Relaxed surfaces of Sc7N7In2 (I4/mmm)

Miller indices refer to the conventional cell with roughly a = 3.1 Å, c = 41.6 Å. A slab's termination, or an adsorbate's site, needn't be the most stable one. Unless it was free, the lattice is the bulk crystal's, which may come from another functional.

A (001) slab (2 In, 7 N and 7 Sc atoms), relaxed in PBEsol:
16
Lattice="3.1483 0 0 0 3.1483 0 0 0 33.1631" pbc="T T F"
In 0 0 7.508
N 0 0 9.899
Sc 1.574 1.574 9.959
Sc 0 0 12.145
N 1.574 1.574 12.094
N 0 0 14.342
Sc 1.574 1.574 14.363
Sc 0 0 16.582
N 1.574 1.574 16.582
N 0 0 18.821
Sc 1.574 1.574 18.8
Sc 0 0 21.018
N 1.574 1.574 21.07
Sc 1.574 1.574 23.204
N 0 0 23.264
In 0 0 25.655
